Relaxed point defects in Y2WO6 (P2/c)

Each is one defect in a periodic cell, named by the atoms that it adds and removes. Nearby atoms may have rearranged, and its site needn't be the most stable one. Unless it was free, the lattice is the bulk crystal's, which may come from another functional.

Mn in place of one Y atom (MnO48W8Y15, charge +4), loosely relaxed in r2SCAN:
72
Lattice="7.6215 -5.3386 0.0032 7.6215 5.3386 0.0032 -2.8408 0 11.0023" pbc="T T T"
O 6.466 -3.313 0.53
O 6.478 2.05 0.597
O 2.627 -0.17 0.675
Y 4.898 -1.593 0.784
Y 12.697 -1.491 0.886
O 10.268 -0.228 0.856
W 8.962 3.901 1.043
O 10.593 2.642 1.09
W 8.656 -1.165 1.198
O 6.971 -0.522 1.207
O 7.335 4.71 1.234
O 3.162 2.217 1.384
O 8.529 -2.498 2.421
O 12.61 0.009 2.601
O 4.391 0.249 2.557
Mn 3.025 1.132 2.605
O 8.611 2.835 2.595
Y 6.903 -4.141 2.686
Y 6.931 1.221 2.832
Y 10.733 1.185 2.755
O 5.211 -2.519 2.926
O 8.838 0.024 2.917
O 1.663 0.185 2.886
O 5.287 2.829 3.106
O 3.017 2.044 3.937
O 6.453 -0.601 4.245
W 5.175 4.166 4.316
O 6.862 4.804 4.315
O 3.241 -2.742 4.452
W 4.892 -1.509 4.536
Y 8.744 -1.479 4.624
O 11.157 -0.27 4.646
Y 1.329 -1.576 4.728
O 7.338 -3.283 4.91
O 3.632 -0.27 4.912
O 7.375 2.029 4.991
O 4.977 3.319 5.915
O 5.156 -2.155 6.172
O 8.8 0.065 6.243
O 1.218 0.105 6.257
Y 11.143 1.423 6.398
Y 3.586 1.471 6.409
O 5.821 -4.722 6.531
O 9.31 -2.696 6.479
W 7.51 -3.978 6.631
O 5.806 0.679 6.649
O 9.254 2.596 6.648
W 7.502 1.36 6.714
O 7.207 -2.689 7.968
O 7.13 2.664 8.017
O 3.474 0.123 8.118
O 11.064 0.081 8.111
Y 9.309 -1.288 8.247
Y 5.49 4.329 8.228
Y 1.691 -1.229 8.26
Y 5.502 -1.002 8.304
O -0.095 0.123 8.385
O 7.558 0.095 8.42
O 3.848 -2.68 8.507
O 3.803 2.649 8.532
W 3.487 -3.987 9.811
O 5.194 -4.649 9.867
O 1.736 -2.746 9.88
W 3.471 1.367 9.873
O 5.176 0.652 9.976
O 1.702 2.631 9.993
Y -0.224 1.495 10.076
Y 7.446 1.455 10.132
O 2.169 0.086 10.251
O 9.815 0.059 10.278
O 5.889 3.268 10.394
O 5.988 -1.988 10.583

Mn in place of one Y atom (MnO48W8Y15, charge +2, atomic moments summing to 1.9 μB), loosely relaxed in r2SCAN:
72
Lattice="7.6215 -5.3386 0.0032 7.6215 5.3386 0.0032 -2.8408 0 11.0023" pbc="T T T"
O 6.444 -3.3 0.536
O 6.47 2.021 0.557
O 2.696 -0.197 0.658
Y 4.846 -1.521 0.837
O 10.252 -0.193 0.827
Y 12.652 -1.564 0.89
O 10.588 2.651 1.126
W 8.972 3.95 1.14
W 8.683 -1.191 1.196
O 7.015 -0.53 1.159
O 7.296 4.683 1.23
O 3.224 2.255 1.383
O 8.467 -2.53 2.403
O 12.589 -0.031 2.581
O 4.527 0.125 2.648
O 8.574 2.783 2.595
Y 6.931 -4.195 2.681
Mn 3.074 1.115 2.652
Y 10.724 1.167 2.749
O 1.627 0.074 2.845
Y 6.886 1.141 2.832
O 5.236 -2.561 2.924
O 8.857 -0.036 2.927
O 5.357 2.815 3.087
O 2.954 2.11 4.032
O 6.506 -0.648 4.272
W 5.15 4.14 4.3
O 6.818 4.803 4.344
O 3.231 -2.738 4.406
W 4.862 -1.437 4.431
Y 8.824 -1.582 4.6
Y 1.363 -1.537 4.686
O 11.174 -0.237 4.665
O 7.364 -3.323 4.94
O 3.533 -0.308 4.968
O 7.381 2.029 4.978
O 4.986 3.322 5.91
O 5.144 -2.102 6.083
O 8.754 0.022 6.225
O 1.171 0.067 6.284
Y 3.576 1.501 6.324
Y 11.2 1.48 6.374
O 5.814 -4.689 6.586
O 9.281 -2.722 6.553
O 5.811 0.699 6.633
O 9.259 2.575 6.647
W 7.516 -3.969 6.676
W 7.523 1.368 6.694
O 7.172 -2.658 7.993
O 7.126 2.688 8.007
O 11.055 0.123 8.085
O 3.457 0.152 8.073
Y 9.308 -1.254 8.246
Y 1.686 -1.225 8.258
Y 5.5 -0.978 8.265
Y 5.489 4.359 8.27
O 7.564 0.134 8.439
O -0.088 0.151 8.437
O 3.847 -2.647 8.501
O 3.829 2.684 8.506
W 3.46 -3.959 9.823
W 3.464 1.38 9.824
O 5.179 -4.612 9.881
O 1.723 -2.748 9.88
O 5.181 0.684 9.913
O 1.722 2.618 9.929
Y 7.39 1.523 10.149
O 2.193 0.07 10.225
Y -0.211 1.522 10.159
O 9.855 0.032 10.282
O 5.898 3.34 10.447
O 5.99 -1.984 10.568

Mn in place of one Y atom (MnO48W8Y15, atomic moments summing to 3.9 μB), loosely relaxed in r2SCAN:
72
Lattice="7.6215 -5.3386 0.0032 7.6215 5.3386 0.0032 -2.8408 0 11.0023" pbc="T T T"
O 6.488 -3.524 0.512
O 6.443 1.822 0.516
O 10.045 0.167 0.748
O 2.364 0.281 0.666
Y 5.183 -1.701 0.872
Y 5.164 3.658 0.872
O 10.66 2.958 1.121
W 9.074 -1.366 1.247
O 7.301 -0.82 1.157
W 9.028 4.112 1.196
O 7.244 4.588 1.242
O 10.751 -2.271 1.426
O 8.579 -2.746 2.55
O 4.812 -0.205 2.495
O 12.447 -0.183 2.528
O 8.592 2.615 2.499
Y 6.932 -4.365 2.734
Y 6.974 0.963 2.707
Y 3.127 1.288 2.73
Y 10.719 1.291 2.738
O 5.254 -2.743 2.987
O 1.451 -0.189 2.975
O 9.044 -0.191 2.996
O 5.306 2.598 3.031
W 4.848 -1.306 4.251
O 6.604 -0.759 4.262
W 4.859 4.032 4.254
O 6.613 4.606 4.289
O 3.176 -2.466 4.364
O 3.191 2.861 4.387
Y 8.732 -1.646 4.636
Y 8.698 3.656 4.608
O 3.73 0.123 4.73
O 11.337 0.121 4.729
O 7.351 -3.463 4.972
O 7.377 1.834 4.979
O 5.053 -1.85 6.027
O 5.054 3.508 6.041
O 0.936 -0.172 6.347
O 8.661 -0.137 6.307
Y 3.702 -3.673 6.357
Y 3.718 1.691 6.359
O 9.216 -2.888 6.65
O 9.235 2.465 6.647
W 7.548 -4.005 6.711
O 5.802 0.774 6.743
W 7.571 1.317 6.749
O 5.806 -4.581 6.761
O 7.124 -2.609 8.03
O 3.319 0.204 7.987
O 10.968 0.192 8.022
O 7.152 2.763 8.019
Y 5.471 -0.961 8.243
Y 1.663 -1.295 8.291
Y 9.247 -1.32 8.318
Y 5.448 4.351 8.266
O 3.804 -2.576 8.499
O 7.575 0.199 8.506
O 3.743 2.75 8.522
O -0.023 0.288 8.635
O 5.209 -4.526 9.696
W 3.412 -4.04 9.746
O 5.12 0.733 9.747
Mn 7.083 -3.711 9.832
W 3.331 1.283 9.759
O 1.738 -2.941 9.866
O 1.601 2.344 9.896
Y 7.207 1.684 10.136
O 2.338 -0.214 10.232
O 9.967 -0.176 10.241
O 5.918 3.519 10.448
O 6.176 -2.111 10.516

Mn in place of one Y atom (MnO48W8Y15, charge -2, atomic moments summing to 3.9 μB), loosely relaxed in r2SCAN:
72
Lattice="7.6215 -5.3386 0.0032 7.6215 5.3386 0.0032 -2.8408 0 11.0023" pbc="T T T"
O 6.455 -3.514 0.53
O 6.462 1.824 0.534
O 2.417 0.231 0.722
O 10.047 0.182 0.765
Y 5.159 -1.687 0.865
Y 5.164 3.648 0.863
O 10.676 2.913 1.117
W 9.038 -1.344 1.22
O 7.257 -0.793 1.214
W 9.018 4.085 1.219
O 10.722 -2.318 1.337
O 7.227 4.587 1.253
O 8.566 -2.75 2.522
O 4.807 -0.19 2.484
O 12.425 -0.195 2.521
O 8.587 2.612 2.498
Y 6.952 0.957 2.727
Y 3.109 1.282 2.729
Y 10.707 1.291 2.746
Y 6.924 -4.367 2.757
O 5.24 -2.751 2.991
O 1.415 -0.174 2.999
O 9.036 -0.19 3.008
O 5.279 2.587 3.01
W 4.839 4.024 4.248
W 4.829 -1.308 4.253
O 6.603 -0.761 4.252
O 6.6 4.586 4.285
O 3.145 -2.475 4.371
O 3.169 2.869 4.373
Y 8.69 -1.671 4.64
Y 8.69 3.669 4.626
O 3.729 0.14 4.718
O 11.337 0.131 4.727
O 7.355 -3.491 4.981
O 7.375 1.838 4.97
O 5.014 -1.857 6.042
O 5.04 3.499 6.041
O 1.039 -0.138 6.276
O 8.682 -0.144 6.294
Y 3.699 -3.675 6.352
Y 3.719 1.674 6.359
O 9.249 -2.888 6.639
O 9.238 2.464 6.648
O 5.793 -4.581 6.742
O 5.799 0.756 6.741
W 7.572 1.303 6.749
W 7.557 -4.02 6.765
O 7.158 -2.562 7.96
O 3.351 0.196 7.996
O 10.976 0.186 8.022
O 7.149 2.754 8.007
Y 1.656 -1.268 8.256
Y 9.258 -1.327 8.3
Y 5.491 -0.984 8.255
Y 5.483 4.372 8.263
O 3.823 -2.594 8.501
O -0.017 0.232 8.498
O 7.594 0.196 8.506
O 3.779 2.747 8.506
O 5.181 -4.555 9.748
O 5.15 0.746 9.749
W 3.426 -4.044 9.752
O 1.734 -2.906 9.849
W 3.364 1.294 9.759
O 1.666 2.393 9.906
Mn 7.218 -3.752 10.061
Y 7.234 1.692 10.139
O 2.331 -0.191 10.226
O 9.937 -0.158 10.243
O 5.94 3.513 10.44
O 6.058 -1.942 10.49

Mn in place of one Y atom (MnO48W8Y15, charge -4, atomic moments summing to 3.8 μB), loosely relaxed in r2SCAN:
72
Lattice="7.6215 -5.3386 0.0032 7.6215 5.3386 0.0032 -2.8408 0 11.0023" pbc="T T T"
O 6.478 -3.403 0.453
O 6.445 1.87 0.594
Y 5.112 -1.691 0.848
O 2.475 0.143 0.766
O 10.079 0.13 0.755
Y 5.183 3.679 0.866
O 10.708 2.828 1.107
O 10.675 -2.456 1.158
W 8.992 -1.33 1.244
O 7.231 -0.771 1.22
W 8.93 4.072 1.257
O 7.177 4.71 1.393
O 8.584 -2.746 2.5
O 12.196 -0.327 2.536
O 4.822 -0.202 2.48
O 8.562 2.6 2.522
Y 6.919 0.982 2.703
Y 3.108 1.245 2.733
Y 10.708 1.305 2.747
Mn 7.156 -4.349 2.95
O 5.226 -2.758 3
O 9.027 -0.199 2.978
O 5.273 2.559 3.024
O 1.443 -0.153 3.089
W 4.873 -1.339 4.234
O 6.619 -0.751 4.238
W 4.821 4.043 4.221
O 6.553 4.62 4.238
O 3.164 2.85 4.33
O 3.139 -2.465 4.392
Y 8.716 -1.689 4.646
Y 8.675 3.682 4.627
O 3.786 0.122 4.713
O 11.302 0.127 4.772
O 7.417 -3.459 4.906
O 7.378 1.849 4.968
O 5.078 -1.872 6.01
O 5.019 3.491 6.028
O 1.025 -0.149 6.256
O 8.667 -0.136 6.263
Y 3.738 -3.677 6.359
Y 3.717 1.675 6.36
O 9.316 -2.824 6.611
W 7.558 -4.02 6.73
O 5.829 0.752 6.712
O 9.241 2.462 6.65
O 5.757 -4.592 6.79
W 7.584 1.314 6.752
O 3.41 0.141 7.925
O 7.151 -2.576 8
O 10.959 0.195 8.001
O 7.146 2.741 7.994
Y 1.682 -1.221 8.24
Y 5.489 -0.965 8.245
Y 9.311 -1.318 8.256
Y 5.494 4.372 8.257
O 3.837 -2.588 8.467
O 7.645 0.217 8.481
O 3.839 2.749 8.492
O -0.037 0.14 8.56
O 5.232 0.725 9.699
O 5.164 -4.57 9.75
W 3.408 -4.006 9.754
O 1.722 -2.882 9.797
W 3.426 1.31 9.756
O 1.694 2.519 9.903
Y 7.291 -3.68 10.134
O 2.339 -0.155 10.231
O 9.947 -0.12 10.25
Y 7.219 1.704 10.162
O 5.915 3.501 10.44
O 5.959 -1.869 10.465

Mn in place of one Y atom (MnO48W8Y15, charge -3, atomic moments summing to 2.9 μB), loosely relaxed in r2SCAN:
72
Lattice="7.6215 -5.3386 0.0032 7.6215 5.3386 0.0032 -2.8408 0 11.0023" pbc="T T T"
O 6.488 -3.497 0.501
O 6.459 1.86 0.515
O 2.511 0.107 0.737
O 10.079 0.121 0.753
Y 5.142 -1.691 0.879
Y 5.132 3.671 0.875
O 10.73 -2.531 1.1
O 10.708 2.831 1.125
W 8.971 -1.329 1.224
W 8.945 4.059 1.238
O 7.176 -0.746 1.271
O 7.187 4.647 1.322
O 8.564 -2.766 2.505
O 12.255 -0.289 2.513
O 4.782 -0.227 2.524
O 8.551 2.58 2.519
Mn 7.013 -4.291 2.656
Y 6.944 0.958 2.744
Y 3.08 1.268 2.722
Y 10.684 1.272 2.751
O 5.269 -2.776 3.009
O 1.445 -0.189 3.016
O 5.285 2.579 3.016
O 8.99 -0.151 3.05
W 4.855 -1.337 4.235
W 4.864 4.063 4.212
O 6.579 4.663 4.22
O 6.599 -0.757 4.29
O 3.149 -2.454 4.365
O 3.171 2.865 4.359
Y 8.716 -1.67 4.599
Y 8.671 3.698 4.596
O 3.756 0.125 4.735
O 11.343 0.137 4.761
O 7.357 -3.444 5.014
O 7.36 1.862 4.99
O 5.044 -1.86 6.031
O 5.064 3.511 6.019
Y 3.725 -3.665 6.34
O 1.039 -0.14 6.259
O 8.68 -0.139 6.271
Y 3.76 1.69 6.326
O 9.283 -2.894 6.646
O 9.259 2.464 6.636
W 7.578 -4.011 6.731
O 5.813 -4.563 6.77
O 5.821 0.76 6.758
W 7.589 1.317 6.757
O 7.194 -2.569 7.988
O 3.376 0.203 7.99
O 10.991 0.206 8.003
O 7.184 2.757 8.006
Y 1.678 -1.267 8.242
Y 9.31 -1.276 8.239
Y 5.51 -0.984 8.274
Y 5.516 4.356 8.259
O 3.833 -2.588 8.479
O 0.008 0.202 8.499
O 7.636 0.214 8.503
O 3.841 2.744 8.471
O 5.179 -4.576 9.732
W 3.414 1.313 9.741
W 3.418 -4.024 9.753
O 1.751 -2.891 9.837
O 5.178 0.765 9.755
O 1.755 2.45 9.822
Y 7.273 -3.666 10.173
O 2.337 -0.152 10.217
O 9.955 -0.149 10.227
Y 7.245 1.707 10.186
O 5.968 -1.875 10.388
O 5.936 3.507 10.401

Mn in place of one Y atom (MnO48W8Y15, charge +1, atomic moments summing to 2.9 μB), loosely relaxed in r2SCAN:
72
Lattice="7.6215 -5.3386 0.0032 7.6215 5.3386 0.0032 -2.8408 0 11.0023" pbc="T T T"
O 6.532 -3.526 0.498
O 2.334 0.405 0.521
O 6.373 1.846 0.49
O 10.045 0.188 0.743
Y 5.209 -1.7 0.88
Y 5.144 3.7 0.898
O 3.044 -2.322 1.099
W 1.413 -1.189 1.158
O 7.304 -0.79 1.153
O 7.254 4.602 1.215
W 9.077 -1.354 1.25
O 10.761 -2.201 1.504
O 8.582 2.647 2.44
O 4.818 -0.196 2.495
O 12.473 -0.16 2.544
O 8.572 -2.725 2.554
Y 6.941 -4.35 2.735
Y 6.974 0.969 2.71
Y 3.156 1.323 2.727
Y 10.729 1.295 2.725
O 1.503 -0.175 2.897
O 5.265 -2.734 2.979
O 9.036 -0.159 3.005
O 5.308 2.609 3.048
W 4.853 -1.303 4.25
O 6.603 -0.751 4.269
W 4.874 4.034 4.275
O 6.628 4.606 4.297
O 3.183 -2.472 4.355
O 3.19 2.852 4.414
Y 8.741 -1.624 4.633
Y 8.717 3.651 4.57
O 3.721 0.113 4.733
O 11.333 0.108 4.728
O 7.371 -3.469 4.97
O 7.39 1.834 4.965
O 5.073 -1.869 6.026
O 5.053 3.499 6.063
O 0.936 -0.193 6.333
O 8.653 -0.148 6.338
Y 3.706 -3.687 6.35
Y 3.7 1.68 6.355
O 9.238 2.453 6.633
O 5.819 -4.599 6.747
W 7.561 -4.037 6.694
O 9.168 -2.884 6.7
O 5.792 0.784 6.736
W 7.566 1.316 6.733
O 3.327 0.184 7.975
O 11.002 0.171 8.047
O 7.162 2.748 8.02
O 7.073 -2.725 8.165
Y 5.467 -0.979 8.216
Y 1.678 -1.325 8.282
Y 5.46 4.354 8.258
Y 9.202 -1.324 8.361
O 3.8 -2.576 8.492
O 7.535 0.178 8.519
O -0.019 0.241 8.638
O 3.633 2.736 8.608
O 5.29 -4.456 9.641
W 3.44 -4.034 9.741
Mn 7.133 -3.749 9.833
O 5.104 0.691 9.77
W 3.357 1.232 9.768
O 1.764 -2.973 9.868
O 1.351 2.269 9.933
Y 7.224 1.689 10.134
O 2.321 -0.232 10.224
O 9.995 -0.18 10.247
O 5.922 3.536 10.422
O 6.213 -2.138 10.553

Mn in place of one Y atom (MnO48W8Y15, charge +3, atomic moments summing to 1 μB), loosely relaxed in r2SCAN:
72
Lattice="7.6215 -5.3386 0.0032 7.6215 5.3386 0.0032 -2.8408 0 11.0023" pbc="T T T"
O 6.461 -3.303 0.543
O 6.463 2.044 0.58
O 2.642 -0.086 0.74
Y 4.886 -1.56 0.82
O 10.274 -0.201 0.843
Y 12.661 -1.51 0.881
O 10.582 2.694 1.145
W 8.67 -1.158 1.184
O 6.988 -0.522 1.178
W 8.953 3.962 1.162
O 7.275 4.681 1.229
O 3.239 2.257 1.319
O 8.519 -2.517 2.373
O 4.494 0.223 2.51
Mn 3.047 1.073 2.49
O 12.606 -0.005 2.609
O 8.555 2.794 2.605
Y 6.939 -4.179 2.691
Y 6.883 1.171 2.841
Y 10.73 1.178 2.755
O 5.235 -2.557 2.938
O 1.605 0.05 2.864
O 8.838 -0.004 2.91
O 5.297 2.827 3.115
O 2.936 1.962 3.894
O 6.477 -0.634 4.268
W 5.159 4.158 4.32
O 6.846 4.794 4.341
O 3.237 -2.767 4.443
W 4.9 -1.522 4.517
Y 8.808 -1.525 4.606
O 11.13 -0.287 4.646
Y 1.36 -1.562 4.71
O 7.359 -3.3 4.918
O 3.631 -0.312 4.922
O 7.37 2.028 4.994
O 4.958 3.301 5.904
O 5.156 -2.175 6.159
O 8.783 0.05 6.237
O 1.227 0.101 6.266
Y 11.139 1.427 6.391
Y 3.569 1.466 6.352
O 5.827 -4.725 6.545
O 9.308 -2.698 6.5
W 7.515 -3.98 6.646
O 5.806 0.679 6.649
W 7.507 1.364 6.713
O 9.249 2.59 6.66
O 7.197 -2.673 7.963
O 7.118 2.677 8.02
O 3.469 0.136 8.105
O 11.069 0.094 8.109
Y 9.311 -1.265 8.236
Y 1.691 -1.228 8.269
Y 5.502 -0.98 8.306
Y 5.488 4.344 8.268
O -0.087 0.139 8.403
O 7.564 0.126 8.444
O 3.837 -2.662 8.51
O 3.83 2.663 8.524
W 3.477 -3.966 9.825
O 5.192 -4.615 9.88
O 1.725 -2.736 9.9
W 3.459 1.381 9.854
O 1.725 2.632 9.94
O 5.181 0.692 9.96
Y -0.212 1.526 10.098
O 2.163 0.086 10.245
Y 7.411 1.517 10.158
O 9.833 0.058 10.28
O 5.938 3.381 10.456
O 5.992 -1.96 10.558

Mn in place of one Y atom (MnO48W8Y15, charge -1, atomic moments summing to 4.8 μB), loosely relaxed in r2SCAN:
72
Lattice="7.6215 -5.3386 0.0032 7.6215 5.3386 0.0032 -2.8408 0 11.0023" pbc="T T T"
O 6.457 -3.514 0.528
O 6.464 1.828 0.528
O 2.408 0.225 0.714
O 10.047 0.181 0.768
Y 5.162 -1.688 0.859
Y 5.151 3.65 0.86
O 10.661 2.929 1.137
W 9.034 -1.343 1.219
O 7.251 -0.794 1.228
W 9.013 4.081 1.218
O 7.238 4.588 1.242
O 10.714 -2.321 1.328
O 8.567 -2.752 2.524
O 4.794 -0.206 2.502
O 12.427 -0.195 2.522
O 8.584 2.615 2.505
Y 6.957 0.959 2.724
Y 3.106 1.29 2.724
Y 10.706 1.278 2.748
Y 6.926 -4.36 2.754
O 5.244 -2.746 2.992
O 1.431 -0.189 2.986
O 9.027 -0.186 3.012
O 5.28 2.591 3.012
W 4.843 4.024 4.249
W 4.835 -1.309 4.253
O 6.59 -0.762 4.27
O 6.6 4.584 4.277
O 3.162 -2.466 4.363
O 3.177 2.869 4.369
Y 8.7 -1.677 4.636
Y 8.693 3.67 4.631
O 3.729 0.131 4.722
O 11.343 0.124 4.73
O 7.354 -3.49 4.981
O 7.368 1.839 4.978
O 5.028 -1.843 6.028
O 5.047 3.494 6.03
O 1.044 -0.133 6.273
O 8.663 -0.141 6.29
Y 3.706 -3.675 6.36
Y 3.711 1.674 6.362
O 9.245 -2.884 6.637
O 9.234 2.458 6.648
O 5.795 -4.577 6.732
O 5.808 0.752 6.739
W 7.567 1.305 6.747
W 7.559 -4.02 6.764
O 7.154 -2.574 7.972
O 3.351 0.2 8.003
O 10.972 0.188 8.016
O 7.145 2.745 8.008
Y 1.655 -1.269 8.259
Y 9.26 -1.325 8.299
Y 5.493 -0.985 8.273
Y 5.486 4.379 8.253
O 3.824 -2.596 8.495
O -0.023 0.222 8.493
O 7.599 0.201 8.505
O 3.785 2.747 8.503
O 5.178 -4.562 9.75
W 3.425 -4.042 9.751
O 5.149 0.755 9.755
W 3.365 1.299 9.758
O 1.735 -2.902 9.858
O 1.679 2.385 9.896
Mn 7.199 -3.748 10.047
Y 7.242 1.687 10.138
O 2.34 -0.188 10.227
O 9.945 -0.16 10.241
O 6.047 -1.932 10.49
O 5.934 3.513 10.458
